Relaxed crystal structures

CrTa2O6 (P21/c), relaxed in r2SCAN+U:
{"group": "P2_1/c", "cell": {"a": 4.747, "b": 4.752, "c": 10.324, "beta": 116.06}, "sites": [["Cr", "2a", 0, 0, 0], ["Ta", "4e", 0.3321, 0.0162, 0.3327], ["O", "4e", 0.0262, 0.1867, 0.8263], ["O", "4e", 0.3106, 0.6894, 0.9991], ["O", "4e", 0.3916, 0.2256, 0.1841]]}

Cr2O(PO4) (C2/c), relaxed in r2SCAN+U:
{"group": "C2/c", "cell": {"a": 7.836, "b": 7.391, "c": 6.987, "beta": 120.76}, "sites": [["Cr", "4a", 0, 0, 0], ["Cr", "4d", 0.25, 0.25, 0.5], ["P", "4e", 0, 0.6236, 0.25], ["O", "4e", 0, 0.1423, 0.25], ["O", "8f", 0.332, 0.9928, 0.5753], ["O", "8f", 0.0912, 0.2457, 0.6522]]}

CrReO4 (I41md), relaxed in r2SCAN+U:
{"group": "I4_1md", "cell": {"a": 6.479, "c": 5.995}, "sites": [["Cr", "4a", 0, 0, 0], ["Re", "4a", 0, 0, 0.5103], ["O", "8b", 0, 0.3022, 1.0001], ["O", "8b", 0, 0.3005, 0.5055]]}

Cu2CrO5 (I41/a), relaxed in r2SCAN+U:
{"group": "I4_1/a", "origin": 2, "cell": {"a": 5.696, "c": 11.24}, "sites": [["Cu", "8c", 0, 0, 0], ["Cr", "4b", 0, 0.25, 0.625], ["O", "4a", 0, 0.25, 0.125], ["O", "16f", 0.2131, 0.3551, 0.5424]]}

Cu2CrO5 (C2/c), relaxed in r2SCAN+U:
{"group": "C2/c", "cell": {"a": 7.902, "b": 7.791, "c": 7.014, "beta": 122.45}, "sites": [["Cu", "4a", 0, 0, 0], ["Cu", "4c", 0.25, 0.25, 0], ["Cr", "4e", 0, 0.347, 0.25], ["O", "4e", 0, 0.8728, 0.25], ["O", "8f", 0.1026, 0.2178, 0.1447], ["O", "8f", 0.1755, 0.4683, 0.4383]]}

Cu2CrO5 (C2/c), relaxed in r2SCAN:
{"group": "C2/c", "cell": {"a": 7.902, "b": 7.791, "c": 7.014, "beta": 122.47}, "sites": [["Cu", "4a", 0, 0, 0], ["Cu", "4c", 0.25, 0.25, 0], ["Cr", "4e", 0, 0.3469, 0.25], ["O", "4e", 0, 0.8728, 0.25], ["O", "8f", 0.1026, 0.2178, 0.1447], ["O", "8f", 0.1755, 0.4683, 0.4383]]}
